Relaxed structures from a DFT study of Cl on Bi's site in free-standing monolayer BiOCl

They can include metastable forms and reference structures, such as a clean host or a free molecule. Learned potentials proposed many of the starting structures, and made any amorphous part.

A slab (Bi49Cl51O50, charge -2), relaxed in HSE06:
150
Lattice="19.2772 0 0 0 19.2772 0 0 0 21" pbc="T T F"
Cl 0.017 0.014 7.136
Cl 3.995 0.009 7.089
Cl 0.006 3.998 7.092
Cl 19.27 15.291 7.096
Cl 15.287 19.274 7.093
Cl 7.751 0.005 7.173
Cl 11.572 0.001 7.179
Cl 3.923 3.927 7.161
Cl 7.745 3.876 7.164
Cl 11.567 3.872 7.157
Cl 15.367 3.912 7.162
Cl 0.001 7.746 7.18
Cl 3.873 7.743 7.166
Cl 7.738 7.738 7.158
Cl 11.575 7.738 7.155
Cl 15.424 7.743 7.17
Cl 3.867 11.561 7.157
Cl 7.742 11.568 7.156
Cl 11.585 11.58 7.154
Cl 15.425 11.581 7.179
Cl 19.275 11.569 7.185
Cl 3.912 15.362 7.16
Cl 7.75 15.42 7.162
Cl 11.586 15.422 7.174
Cl 15.384 15.383 7.174
Bi 1.898 1.897 8.614
Bi 5.759 1.928 8.603
Bi 9.636 1.933 8.599
Bi 17.424 1.878 8.618
Bi 13.506 1.964 8.568
Bi 1.934 5.763 8.604
Bi 5.782 5.781 8.595
Bi 9.643 5.795 8.594
Bi 13.51 5.797 8.587
Bi 17.381 5.756 8.603
Bi 1.934 9.638 8.604
Bi 5.796 9.644 8.595
Bi 9.648 9.647 8.588
Bi 13.509 9.644 8.596
Bi 17.372 9.645 8.606
Bi 1.965 13.505 8.575
Bi 5.792 13.514 8.589
Bi 9.644 13.506 8.594
Bi 13.489 13.485 8.578
Bi 17.379 13.542 8.597
Bi 1.874 17.424 8.615
Bi 5.76 17.376 8.599
Bi 9.644 17.369 8.6
Bi 13.538 17.373 8.589
Bi 17.395 17.397 8.632
O 2.085 0.014 9.71
O 17.191 0.01 9.727
O 0.017 2.086 9.713
O 0.008 17.195 9.728
O 5.78 0.008 9.843
O 13.526 0.02 9.833
O 11.576 1.936 9.844
O 5.822 3.883 9.843
O 9.648 3.865 9.839
O 13.48 3.888 9.836
O 0.01 5.775 9.85
O 3.884 5.821 9.845
O 11.565 5.806 9.848
O 15.414 5.811 9.849
O 9.653 7.73 9.842
O 3.865 9.649 9.842
O 7.732 9.651 9.841
O 11.576 9.652 9.844
O 1.933 11.576 9.849
O 9.655 11.573 9.843
O 13.501 11.568 9.85
O 0.02 13.531 9.846
O 3.886 13.473 9.831
O 7.736 13.494 9.849
O 11.57 13.499 9.848
O 5.821 15.415 9.84
O 9.651 15.434 9.845
O 9.648 0.008 9.855
O 7.721 1.933 9.854
O 3.884 1.978 9.865
O 15.394 1.98 9.858
O 1.978 3.886 9.868
O 17.319 3.872 9.871
O 7.735 5.807 9.852
O 1.933 7.72 9.858
O 5.807 7.736 9.853
O 13.498 7.733 9.851
O 17.362 7.718 9.856
O 0.008 9.647 9.862
O 15.436 9.65 9.851
O 5.808 11.564 9.85
O 17.363 11.586 9.86
O 15.407 13.5 9.862
O 1.977 15.394 9.861
O 13.502 15.406 9.857
O 17.319 15.426 9.893
O 3.879 17.318 9.861
O 15.423 17.321 9.888
O 7.721 17.363 9.851
O 11.585 17.361 9.852
Bi 15.452 0.079 11.024
Bi 0.085 15.467 11.034
Bi 3.722 0.005 11.099
Bi 7.679 0.011 11.099
Bi 11.577 0.013 11.103
Bi 0.018 3.732 11.094
Bi 3.848 3.842 11.134
Bi 7.708 3.865 11.1
Bi 11.576 3.864 11.095
Bi 15.434 3.881 11.115
Bi 0.012 7.68 11.107
Bi 3.866 7.708 11.103
Bi 7.721 7.721 11.104
Bi 11.575 7.72 11.1
Bi 15.44 7.71 11.105
Bi 0.014 11.579 11.108
Bi 3.869 11.582 11.095
Bi 7.72 11.575 11.101
Bi 11.574 11.574 11.099
Bi 15.442 11.561 11.111
Bi 7.708 15.436 11.098
Bi 11.562 15.444 11.108
Bi 15.369 15.371 11.073
Bi 3.868 15.456 11.129
Cl 9.664 1.93 12.525
Cl 2.054 2.047 12.509
Cl 5.845 1.972 12.534
Cl 13.46 1.96 12.528
Cl 1.971 5.841 12.537
Cl 5.838 5.836 12.54
Cl 9.658 5.809 12.534
Cl 13.476 5.823 12.538
Cl 17.318 5.841 12.537
Cl 1.928 9.661 12.529
Cl 5.813 9.655 12.535
Cl 9.66 9.656 12.537
Cl 13.504 9.66 12.538
Cl 17.356 9.66 12.533
Cl 1.962 13.472 12.531
Cl 5.833 13.469 12.537
Cl 9.664 13.501 12.535
Cl 13.494 13.495 12.543
Cl 2.076 17.25 12.511
Cl 5.838 17.315 12.533
Cl 9.669 17.357 12.528
Cl 17.272 2.054 12.584
Cl 17.337 13.451 12.573
Cl 13.466 17.338 12.55
Cl 17.611 18.645 13.532
Cl 17.587 16.662 13.911

A slab (Bi49Cl51O50, charge -2), relaxed in HSE06:
150
Lattice="19.2772 0 0 0 19.2772 0 0 0 21" pbc="T T F"
Cl 15.289 0 7.612
Cl 0.171 3.888 7.603
Cl 0.164 15.384 7.606
Cl 11.53 0 7.718
Cl 19.258 0 7.745
Cl 7.704 3.819 7.725
Cl 11.532 3.86 7.701
Cl 15.366 3.916 7.687
Cl 0.016 7.722 7.716
Cl 3.849 7.719 7.698
Cl 7.714 7.708 7.698
Cl 11.545 7.716 7.685
Cl 15.426 7.725 7.692
Cl 0.015 11.554 7.717
Cl 3.848 11.558 7.699
Cl 7.714 11.57 7.698
Cl 11.545 11.56 7.685
Cl 15.426 11.551 7.691
Cl 11.532 15.417 7.701
Cl 15.366 15.361 7.687
Cl 7.704 15.457 7.726
Cl 7.684 -0.001 7.773
Cl 3.869 3.821 7.767
Cl 3.867 15.455 7.768
Cl 3.838 -0.001 7.852
Bi 13.511 1.923 9.131
Bi 17.371 1.885 9.133
Bi 9.635 5.784 9.131
Bi 13.493 5.775 9.118
Bi 1.927 9.64 9.138
Bi 5.791 9.639 9.137
Bi 9.634 9.639 9.117
Bi 13.485 9.639 9.122
Bi 17.353 9.64 9.131
Bi 9.635 13.494 9.131
Bi 13.494 13.503 9.118
Bi 13.512 17.355 9.131
Bi 17.371 17.392 9.133
Bi 5.749 1.927 9.232
Bi 9.63 1.922 9.152
Bi 1.851 2.046 9.175
Bi 1.942 5.809 9.167
Bi 5.776 5.77 9.172
Bi 17.332 5.784 9.154
Bi 1.943 13.471 9.169
Bi 5.776 13.508 9.173
Bi 17.333 13.495 9.154
Bi 1.853 17.235 9.179
Bi 5.749 17.352 9.232
Bi 9.63 17.355 9.152
O 17.18 0 10.216
O 19.243 2.194 10.216
O 19.242 17.084 10.217
O 9.656 0 10.418
O 13.515 0 10.375
O 7.724 1.909 10.438
O 11.572 1.928 10.394
O 15.399 1.973 10.396
O 1.987 3.88 10.443
O 5.829 3.857 10.405
O 9.633 3.855 10.392
O 13.466 3.878 10.37
O 17.288 3.909 10.419
O 0.002 5.762 10.398
O 7.72 5.789 10.405
O 11.551 5.793 10.38
O 15.399 5.823 10.364
O 3.873 5.854 10.39
O 1.914 7.729 10.404
O 5.813 7.725 10.395
O 9.637 7.713 10.373
O 13.478 7.727 10.378
O 17.348 7.702 10.382
O 3.863 9.639 10.373
O 7.724 9.639 10.383
O 11.554 9.639 10.368
O 15.422 9.638 10.371
O 19.263 9.639 10.396
O 1.914 11.549 10.405
O 5.812 11.552 10.396
O 9.637 11.564 10.373
O 13.478 11.55 10.378
O 17.347 11.575 10.382
O 3.872 13.424 10.391
O 0.001 13.515 10.399
O 7.72 13.489 10.405
O 11.551 13.484 10.38
O 15.399 13.454 10.364
O 1.986 15.399 10.445
O 5.829 15.421 10.406
O 9.633 15.422 10.392
O 13.466 15.399 10.37
O 17.288 15.368 10.419
O 11.572 17.349 10.395
O 15.4 17.305 10.396
O 7.724 17.368 10.438
O 5.774 0 10.527
O 3.847 1.899 10.532
O 3.846 17.378 10.533
O 1.813 19.275 10.652
Bi 11.622 0 11.646
Bi 15.541 0.001 11.613
Bi 19.207 3.805 11.649
Bi 11.578 3.855 11.636
Bi 11.56 7.711 11.632
Bi 15.405 7.709 11.632
Bi 11.56 11.567 11.632
Bi 15.406 11.57 11.632
Bi 11.578 15.422 11.637
Bi 7.779 0.001 11.705
Bi 15.419 3.838 11.668
Bi 7.715 3.867 11.653
Bi 3.867 7.708 11.652
Bi 7.717 7.72 11.652
Bi 19.274 7.707 11.655
Bi 3.866 11.57 11.652
Bi 7.718 11.558 11.652
Bi 19.275 11.572 11.656
Bi 7.715 15.411 11.654
Bi 15.419 15.44 11.668
Bi 19.207 15.473 11.651
Bi 3.939 0.003 11.796
Bi 3.805 3.829 11.776
Bi 3.806 15.451 11.779
Cl 0.677 -0.002 11.884
Cl 17.232 2.054 13.042
Cl 17.232 17.223 13.042
Cl 5.828 1.927 13.138
Cl 9.667 1.925 13.095
Cl 13.458 1.963 13.071
Cl 5.832 5.846 13.099
Cl 9.649 5.801 13.077
Cl 13.456 5.832 13.069
Cl 17.314 5.828 13.081
Cl 1.977 5.886 13.066
Cl 1.893 9.638 13.072
Cl 5.827 9.638 13.084
Cl 9.65 9.638 13.075
Cl 13.481 9.638 13.064
Cl 17.345 9.637 13.061
Cl 1.976 13.388 13.067
Cl 5.831 13.431 13.099
Cl 13.456 13.444 13.069
Cl 17.313 13.447 13.081
Cl 9.649 13.475 13.077
Cl 5.828 17.348 13.138
Cl 13.457 17.313 13.071
Cl 9.667 17.351 13.095
Cl 2.243 2.379 13.394
Cl 2.241 16.895 13.397

A slab (Bi49Cl51O50, charge +2), relaxed in HSE06:
150
Lattice="19.2772 0 0 0 19.2772 0 0 0 21" pbc="T T F"
Cl 0.244 3.784 7.57
Cl 3.791 15.486 7.604
Cl 15.493 19.033 7.57
Cl 15.369 3.908 7.744
Cl 3.869 3.788 7.76
Cl 7.709 3.818 7.786
Cl 11.552 3.852 7.77
Cl 0.037 7.735 7.772
Cl 3.869 7.741 7.772
Cl 7.705 7.717 7.786
Cl 11.548 7.729 7.77
Cl 15.425 7.725 7.771
Cl 0.028 11.557 7.82
Cl 3.846 11.582 7.813
Cl 7.678 11.6 7.796
Cl 11.56 11.572 7.786
Cl 15.459 11.568 7.786
Cl 0.099 15.421 7.829
Cl 7.695 15.432 7.813
Cl 11.537 15.408 7.772
Cl 15.49 15.407 7.761
Cl 3.856 19.178 7.828
Cl 7.72 19.249 7.82
Cl 11.542 19.24 7.772
Cl 0.024 19.253 7.89
Bi 2.23 17.048 8.901
Bi 1.812 2.188 8.984
Bi 17.09 17.466 8.984
Bi 9.661 5.799 9.147
Bi 13.5 5.778 9.123
Bi 1.949 5.886 9.147
Bi 13.479 9.617 9.147
Bi 13.392 17.328 9.147
Bi 9.641 1.934 9.159
Bi 17.38 1.899 9.159
Bi 5.806 1.973 9.195
Bi 13.475 1.971 9.164
Bi 5.807 5.795 9.174
Bi 17.308 5.803 9.164
Bi 1.949 9.632 9.166
Bi 5.796 9.621 9.172
Bi 9.641 9.637 9.166
Bi 17.344 9.637 9.159
Bi 1.886 13.408 9.228
Bi 5.841 13.437 9.2
Bi 9.656 13.481 9.172
Bi 13.483 13.47 9.174
Bi 17.305 13.472 9.196
Bi 9.646 17.328 9.166
Bi 5.87 17.392 9.227
O 17.178 -0.001 10.246
O 0.002 2.099 10.247
O 9.675 0 10.432
O 11.591 1.935 10.412
O 15.395 1.962 10.402
O 1.982 3.889 10.359
O 5.811 3.853 10.416
O 9.644 3.861 10.42
O 13.473 3.868 10.387
O 17.315 3.883 10.402
O 0.014 5.768 10.379
O 3.874 5.82 10.403
O 7.725 5.781 10.426
O 11.559 5.794 10.411
O 15.41 5.805 10.387
O 1.942 7.714 10.43
O 5.811 7.707 10.427
O 9.636 7.715 10.415
O 13.484 7.718 10.411
O 17.343 7.687 10.412
O 0 9.603 10.432
O 3.88 9.636 10.443
O 7.713 9.645 10.441
O 11.562 9.642 10.415
O 15.416 9.634 10.42
O 5.789 11.569 10.446
O 9.632 11.564 10.441
O 13.496 11.552 10.426
O 7.709 13.489 10.446
O 11.57 13.467 10.427
O 15.424 13.466 10.416
O 1.947 15.43 10.387
O 9.641 15.397 10.443
O 13.458 15.404 10.403
O 3.847 17.332 10.387
O 11.563 17.336 10.43
O 15.39 17.296 10.36
O 13.509 19.263 10.379
O 3.913 1.88 10.499
O 7.737 1.926 10.452
O 1.932 11.527 10.475
O 17.351 11.54 10.453
O 0.004 13.42 10.513
O 3.857 13.497 10.45
O 5.78 15.42 10.45
O 17.397 15.363 10.501
O 7.751 17.346 10.475
O 5.857 19.274 10.513
O 0.016 17.616 10.896
O 1.659 19.259 10.894
Bi 3.896 15.381 11.63
Cl 0.475 18.801 11.58
Bi 7.891 -0.002 11.738
Bi 11.66 0.011 11.683
Bi 15.513 0.033 11.657
Bi 15.445 3.833 11.679
Bi 19.245 3.764 11.657
Bi 3.8 3.866 11.687
Bi 7.754 3.891 11.665
Bi 11.587 3.875 11.68
Bi 19.266 7.617 11.683
Bi 3.883 7.685 11.707
Bi 7.729 7.712 11.699
Bi 11.575 7.702 11.677
Bi 15.403 7.691 11.68
Bi 0.002 11.386 11.739
Bi 3.889 11.522 11.717
Bi 7.739 11.538 11.722
Bi 11.565 11.548 11.699
Bi 15.387 11.523 11.665
Bi 7.755 15.388 11.717
Bi 11.592 15.394 11.707
Bi 15.411 15.478 11.688
Bi 4.187 0.165 11.854
Bi 19.111 15.089 11.856
Cl 13.485 1.935 13.044
Cl 17.298 1.98 12.967
Cl 1.965 5.803 13.033
Cl 13.47 5.807 13.045
Cl 17.342 5.792 13.044
Cl 13.474 17.312 13.034
Cl 9.668 1.918 13.077
Cl 2.038 2.144 13.11
Cl 5.797 5.805 13.064
Cl 9.637 5.781 13.061
Cl 1.928 9.626 13.087
Cl 9.629 9.649 13.076
Cl 13.496 9.641 13.061
Cl 17.359 9.609 13.077
Cl 5.787 9.653 13.082
Cl 1.877 13.523 13.128
Cl 5.763 13.514 13.079
Cl 9.624 13.491 13.082
Cl 13.472 13.481 13.064
Cl 17.133 17.237 13.113
Cl 9.651 17.349 13.087
Cl 5.753 17.401 13.127
Cl 5.745 1.819 13.202
Cl 17.459 13.531 13.204
Cl 1.253 18.024 13.43

A slab (Bi49Cl51O50, charge +2), relaxed in HSE06:
150
Lattice="19.2772 0 0 0 19.2772 0 0 0 21" pbc="T T F"
Cl 19.264 3.838 7.71
Cl 3.734 15.514 7.791
Cl 15.543 15.514 7.793
Cl 19.27 0.142 7.902
Cl 3.826 3.822 7.881
Cl 15.447 3.822 7.885
Cl 3.893 7.743 7.912
Cl 7.734 7.686 7.936
Cl 11.542 7.686 7.936
Cl 15.383 7.744 7.913
Cl 0 7.769 7.904
Cl -0.001 11.519 7.934
Cl 3.862 11.553 7.927
Cl 7.721 11.61 7.949
Cl 11.555 11.611 7.95
Cl 15.414 11.554 7.927
Cl 0 15.456 7.908
Cl 7.705 3.786 7.955
Cl 11.569 3.788 7.955
Cl 7.711 15.482 7.954
Cl 11.565 15.481 7.955
Cl 3.748 19.185 7.979
Cl 15.527 19.183 7.98
Cl 7.69 19.26 7.98
Cl 11.585 19.257 7.98
Bi 17.455 2.165 9.149
Bi 2.131 17.11 9.085
Bi 17.145 17.112 9.085
Bi 1.843 2.164 9.16
Bi 9.641 1.929 9.323
Bi 5.784 5.785 9.317
Bi 9.639 5.794 9.294
Bi 13.493 5.784 9.316
Bi 1.952 5.89 9.306
Bi 17.326 5.888 9.305
Bi 1.945 9.634 9.303
Bi 5.797 9.63 9.305
Bi 9.638 9.644 9.316
Bi 13.479 9.629 9.306
Bi 17.331 9.634 9.303
Bi 9.638 13.49 9.321
Bi 9.639 17.329 9.33
Bi 5.762 1.934 9.354
Bi 13.522 1.935 9.356
Bi 1.921 13.385 9.356
Bi 17.355 13.385 9.357
Bi 5.796 13.476 9.363
Bi 13.48 13.476 9.364
Bi 5.843 17.37 9.368
Bi 13.433 17.371 9.369
O 0.004 2.309 10.323
O 17.282 3.949 10.504
O 1.998 3.951 10.504
O 0 5.825 10.516
O 3.878 5.844 10.547
O 15.399 5.843 10.547
O 1.921 15.37 10.519
O 17.358 15.369 10.522
O 3.769 17.363 10.544
O 15.508 17.361 10.545
O 9.638 0.004 10.62
O 3.764 1.854 10.593
O 7.691 1.906 10.597
O 11.587 1.906 10.598
O 15.504 1.855 10.597
O 5.762 3.821 10.562
O 9.639 3.836 10.594
O 13.514 3.822 10.561
O 7.708 5.751 10.573
O 11.568 5.751 10.572
O 1.949 7.729 10.578
O 5.826 7.712 10.562
O 9.638 7.688 10.557
O 13.451 7.712 10.562
O 17.328 7.729 10.579
O 0 9.61 10.568
O 3.895 9.644 10.568
O 7.733 9.644 10.586
O 11.543 9.644 10.587
O 15.381 9.644 10.568
O 1.933 11.521 10.602
O 17.344 11.521 10.602
O 5.81 11.572 10.582
O 9.638 11.589 10.579
O 13.467 11.572 10.582
O -0.001 13.408 10.611
O 3.845 13.446 10.562
O 15.431 13.447 10.563
O 7.702 13.512 10.59
O 11.574 13.512 10.59
O 5.778 15.448 10.574
O 9.638 15.428 10.606
O 13.498 15.448 10.575
O 7.711 17.373 10.612
O 11.565 17.372 10.612
O 0 17.324 10.701
O 5.758 19.271 10.666
O 13.518 19.269 10.667
O 1.232 0.01 10.85
O 18.048 0.012 10.853
Cl 0.001 18.683 11.391
Bi -0.001 3.814 11.833
Bi 15.502 3.847 11.842
Bi 3.777 3.851 11.845
Bi 7.712 3.878 11.818
Bi 11.565 3.878 11.817
Bi -0.001 7.674 11.835
Bi 3.888 7.703 11.846
Bi 7.716 7.713 11.839
Bi 11.561 7.713 11.839
Bi 15.388 7.701 11.846
Bi 15.38 11.55 11.836
Bi 3.896 11.551 11.836
Bi 7.765 0.006 11.88
Bi 11.511 0.006 11.881
Bi 0 11.434 11.878
Bi 11.55 11.55 11.865
Bi 7.726 11.55 11.864
Bi 7.695 15.394 11.853
Bi 11.579 15.394 11.853
Bi 3.776 15.481 11.863
Bi 15.497 15.481 11.863
Bi 3.97 0.077 11.961
Bi 15.304 0.081 11.963
Bi 19.272 15.199 12.003
Cl 9.638 1.908 13.247
Cl 1.957 2.15 13.197
Cl 17.32 2.148 13.196
Cl 9.638 5.735 13.202
Cl 1.983 5.825 13.187
Cl 5.802 5.797 13.202
Cl 13.475 5.799 13.202
Cl 17.296 5.826 13.186
Cl 1.927 9.623 13.22
Cl 5.83 9.644 13.216
Cl 9.638 9.643 13.224
Cl 13.447 9.645 13.216
Cl 17.35 9.623 13.22
Cl 1.874 13.485 13.24
Cl 5.798 13.489 13.211
Cl 9.638 13.52 13.22
Cl 13.479 13.489 13.212
Cl 17.405 13.485 13.241
Cl 5.665 17.4 13.23
Cl 9.638 17.378 13.248
Cl 13.611 17.398 13.231
Cl 5.625 1.788 13.285
Cl 13.651 1.786 13.29
Cl 1.97 17.067 13.272
Cl 17.311 17.065 13.272

A slab (Bi49Cl51O50, charge +1, net moment 1 μB), relaxed in HSE06:
150
Lattice="19.2772 0 0 0 19.2772 0 0 0 21" pbc="T T F"
Cl 0.212 3.828 7.711
Cl 3.798 15.477 7.71
Cl 15.448 19.065 7.713
Cl 19.245 0.033 7.931
Cl 3.857 3.81 7.881
Cl 7.706 3.83 7.916
Cl 11.537 3.864 7.898
Cl 15.35 3.927 7.865
Cl 0.025 7.739 7.898
Cl 3.866 7.736 7.9
Cl 7.7 7.716 7.915
Cl 11.54 7.736 7.9
Cl 15.413 7.74 7.898
Cl 0.013 11.546 7.928
Cl 3.846 11.559 7.916
Cl 7.69 11.587 7.923
Cl 11.561 11.577 7.915
Cl 15.447 11.57 7.915
Cl 0.091 15.439 7.908
Cl 7.719 15.43 7.916
Cl 11.541 15.41 7.9
Cl 15.467 15.422 7.88
Cl 3.838 19.183 7.908
Cl 7.731 19.263 7.928
Cl 11.537 19.253 7.899
Bi 2.214 17.064 8.991
Bi 1.805 2.164 9.127
Bi 17.113 17.469 9.129
Bi 5.776 1.945 9.331
Bi 9.627 1.932 9.293
Bi 17.366 1.909 9.263
Bi 13.469 1.971 9.302
Bi 5.785 5.785 9.313
Bi 9.643 5.798 9.287
Bi 13.489 5.788 9.264
Bi 17.305 5.809 9.301
Bi 1.936 5.869 9.287
Bi 1.942 9.629 9.302
Bi 5.787 9.626 9.306
Bi 9.632 9.646 9.303
Bi 13.479 9.635 9.287
Bi 17.344 9.651 9.293
Bi 1.9 13.404 9.337
Bi 5.817 13.46 9.343
Bi 9.652 13.49 9.306
Bi 13.492 13.493 9.314
Bi 17.332 13.501 9.33
Bi 9.649 17.336 9.302
Bi 13.409 17.341 9.288
Bi 5.873 17.377 9.337
O 17.154 0.021 10.351
O 19.255 2.122 10.351
O 11.581 1.939 10.549
O 15.38 1.977 10.538
O 1.967 3.884 10.49
O 13.459 3.878 10.522
O 17.3 3.897 10.538
O 0.004 5.773 10.518
O 3.862 5.812 10.545
O 11.548 5.801 10.549
O 15.399 5.818 10.522
O 13.477 7.729 10.549
O 17.338 7.697 10.548
O 1.948 15.423 10.471
O 13.465 15.415 10.545
O 3.855 17.326 10.47
O 15.393 17.31 10.491
O 13.504 19.274 10.518
O 9.662 0.006 10.565
O 3.872 1.873 10.59
O 7.718 1.924 10.576
O 5.787 3.84 10.55
O 9.63 3.862 10.557
O 7.709 5.777 10.564
O 1.933 7.716 10.566
O 5.798 7.708 10.561
O 9.626 7.719 10.553
O 3.872 9.641 10.572
O 7.707 9.646 10.574
O 15.415 9.647 10.557
O 19.271 9.615 10.565
O 11.558 9.651 10.553
O 1.923 11.534 10.591
O 5.787 11.572 10.575
O 9.632 11.57 10.574
O 13.501 11.568 10.564
O 17.353 11.559 10.576
O 0.012 13.45 10.614
O 3.849 13.483 10.557
O 7.705 13.49 10.575
O 11.57 13.479 10.562
O 15.437 13.49 10.551
O 5.795 15.428 10.558
O 9.636 15.405 10.572
O 17.403 15.406 10.589
O 11.561 17.344 10.567
O 7.744 17.354 10.591
O 5.827 19.265 10.615
O 0.019 17.561 10.759
O 1.716 19.257 10.76
Cl 0.494 18.782 11.476
Bi 11.638 0.016 11.818
Bi 15.515 0.049 11.779
Bi 3.79 3.83 11.814
Bi 15.434 3.844 11.813
Bi 19.227 3.763 11.778
Bi 7.732 3.883 11.798
Bi 11.574 3.878 11.812
Bi 19.261 7.64 11.817
Bi 3.87 7.686 11.837
Bi 7.715 7.716 11.83
Bi 11.566 7.712 11.809
Bi 15.398 7.703 11.811
Bi 15.394 11.546 11.799
Bi 3.885 11.551 11.832
Bi 11.562 11.562 11.83
Bi 7.726 15.392 11.833
Bi 11.592 15.407 11.838
Bi 3.827 15.452 11.783
Bi 15.45 15.486 11.815
Bi 7.838 0.001 11.852
Bi 4.071 0.095 11.948
Bi -0.001 11.439 11.852
Bi 7.729 11.548 11.853
Bi 19.186 15.206 11.946
Cl 17.272 2.004 13.108
Cl 9.648 1.923 13.213
Cl 13.473 1.946 13.188
Cl 2.012 2.028 13.176
Cl 1.954 5.792 13.174
Cl 5.784 5.796 13.203
Cl 9.621 5.78 13.203
Cl 13.457 5.82 13.191
Cl 17.332 5.803 13.188
Cl 1.915 9.634 13.218
Cl 17.355 9.629 13.213
Cl 5.787 9.652 13.218
Cl 9.626 9.651 13.219
Cl 13.497 9.655 13.203
Cl 1.88 13.54 13.22
Cl 5.781 13.496 13.207
Cl 9.625 13.489 13.218
Cl 13.482 13.492 13.203
Cl 13.484 17.323 13.174
Cl 17.247 17.27 13.174
Cl 5.739 17.396 13.22
Cl 9.643 17.362 13.218
Cl 5.697 1.805 13.29
Cl 17.471 13.581 13.289
Cl 1.998 17.28 13.278

A slab (Bi49Cl51O50, charge +1, net moment 1 μB), relaxed in HSE06:
150
Lattice="19.2772 0 0 0 19.2772 0 0 0 21" pbc="T T F"
Cl 0.009 3.854 7.717
Cl 3.732 15.516 7.797
Cl 15.544 15.518 7.796
Cl 0.002 0.106 7.902
Cl 3.831 3.821 7.878
Cl 7.708 3.792 7.945
Cl 11.568 3.792 7.945
Cl 15.446 3.822 7.876
Cl 3.888 7.744 7.903
Cl 7.731 7.693 7.926
Cl 11.545 7.693 7.926
Cl 15.388 7.744 7.903
Cl 0 7.766 7.894
Cl -0.001 11.527 7.924
Cl 3.858 11.561 7.919
Cl 7.717 11.61 7.94
Cl 11.558 11.61 7.94
Cl 15.418 11.56 7.918
Cl 0 15.464 7.902
Cl 7.71 15.477 7.947
Cl 11.565 15.476 7.947
Cl 3.75 19.177 7.953
Cl 15.527 19.178 7.953
Cl 7.69 19.258 7.973
Cl 11.586 19.259 7.972
Bi 2.126 17.125 9.091
Bi 17.151 17.124 9.093
Bi 1.833 2.159 9.165
Bi 17.429 2.159 9.169
Bi 9.636 1.93 9.326
Bi 5.782 5.783 9.318
Bi 9.638 5.789 9.3
Bi 13.493 5.784 9.318
Bi 1.948 5.883 9.305
Bi 17.328 5.884 9.305
Bi 1.944 9.634 9.305
Bi 5.798 9.631 9.308
Bi 9.638 9.644 9.319
Bi 13.477 9.631 9.308
Bi 17.331 9.634 9.305
Bi 9.638 13.494 9.325
Bi 9.638 17.334 9.336
Bi 5.754 1.932 9.36
Bi 13.517 1.932 9.359
Bi 1.92 13.391 9.359
Bi 17.356 13.391 9.359
Bi 5.795 13.479 9.365
Bi 13.48 13.479 9.365
Bi 5.841 17.373 9.372
Bi 13.436 17.372 9.371
O 19.273 2.299 10.325
O 1.992 3.945 10.506
O 17.281 3.947 10.505
O -0.001 5.822 10.517
O 3.875 5.84 10.546
O 15.401 5.84 10.546
O 1.912 15.376 10.525
O 17.363 15.376 10.525
O 3.769 17.368 10.548
O 15.507 17.369 10.548
O 9.638 0.004 10.621
O 3.765 1.857 10.592
O 7.689 1.906 10.597
O 11.586 1.907 10.596
O 15.515 1.856 10.589
O 5.763 3.825 10.561
O 9.637 3.837 10.593
O 13.513 3.824 10.561
O 7.708 5.757 10.573
O 11.567 5.757 10.573
O 1.946 7.728 10.576
O 5.819 7.713 10.561
O 9.638 7.695 10.559
O 13.456 7.713 10.561
O 17.33 7.728 10.576
O -0.001 9.612 10.567
O 3.889 9.643 10.568
O 7.728 9.645 10.585
O 11.548 9.645 10.584
O 15.386 9.643 10.567
O 1.931 11.524 10.6
O 17.345 11.524 10.6
O 5.804 11.573 10.582
O 9.638 11.586 10.581
O 13.471 11.573 10.581
O -0.001 13.41 10.614
O 3.842 13.454 10.564
O 7.702 13.51 10.591
O 11.574 13.51 10.591
O 15.434 13.454 10.564
O 5.775 15.448 10.577
O 9.638 15.43 10.608
O 13.501 15.448 10.576
O 7.71 17.372 10.612
O 11.566 17.372 10.612
O 0.001 17.328 10.707
O 5.755 19.269 10.665
O 13.521 19.27 10.664
O 1.232 0.014 10.866
O 18.039 0.01 10.863
Cl 19.275 18.685 11.404
Bi -0.002 3.812 11.828
Bi 3.781 3.847 11.839
Bi 7.708 3.875 11.817
Bi 11.567 3.875 11.817
Bi 15.493 3.851 11.84
Bi 0 7.672 11.831
Bi 3.886 7.703 11.84
Bi 7.716 7.711 11.834
Bi 11.56 7.711 11.833
Bi 15.389 7.705 11.839
Bi 3.894 11.549 11.834
Bi 15.382 11.55 11.834
Bi 7.758 0.009 11.878
Bi 11.518 0.009 11.878
Bi -0.001 11.438 11.873
Bi 7.725 11.552 11.859
Bi 11.551 11.553 11.858
Bi 7.697 15.399 11.852
Bi 11.579 15.4 11.851
Bi 3.784 15.473 11.858
Bi 15.493 15.472 11.858
Bi 3.953 0.068 11.953
Bi 15.323 0.067 11.952
Bi 0.001 15.206 11.996
Cl 1.96 2.145 13.21
Cl 17.316 2.147 13.21
Cl 9.638 5.742 13.214
Cl 1.972 5.825 13.194
Cl 5.799 5.797 13.211
Cl 13.477 5.797 13.211
Cl 17.302 5.824 13.194
Cl 1.927 9.624 13.231
Cl 5.819 9.647 13.225
Cl 9.638 9.644 13.232
Cl 13.457 9.647 13.225
Cl 17.348 9.624 13.231
Cl 1.874 13.485 13.248
Cl 5.791 13.491 13.223
Cl 9.638 13.519 13.231
Cl 13.484 13.491 13.223
Cl 17.399 13.485 13.248
Cl 5.67 17.396 13.236
Cl 13.605 17.398 13.236
Cl 5.639 1.807 13.276
Cl 13.636 1.808 13.274
Cl 9.638 1.913 13.254
Cl 1.97 17.078 13.283
Cl 17.305 17.078 13.282
Cl 9.638 17.371 13.256
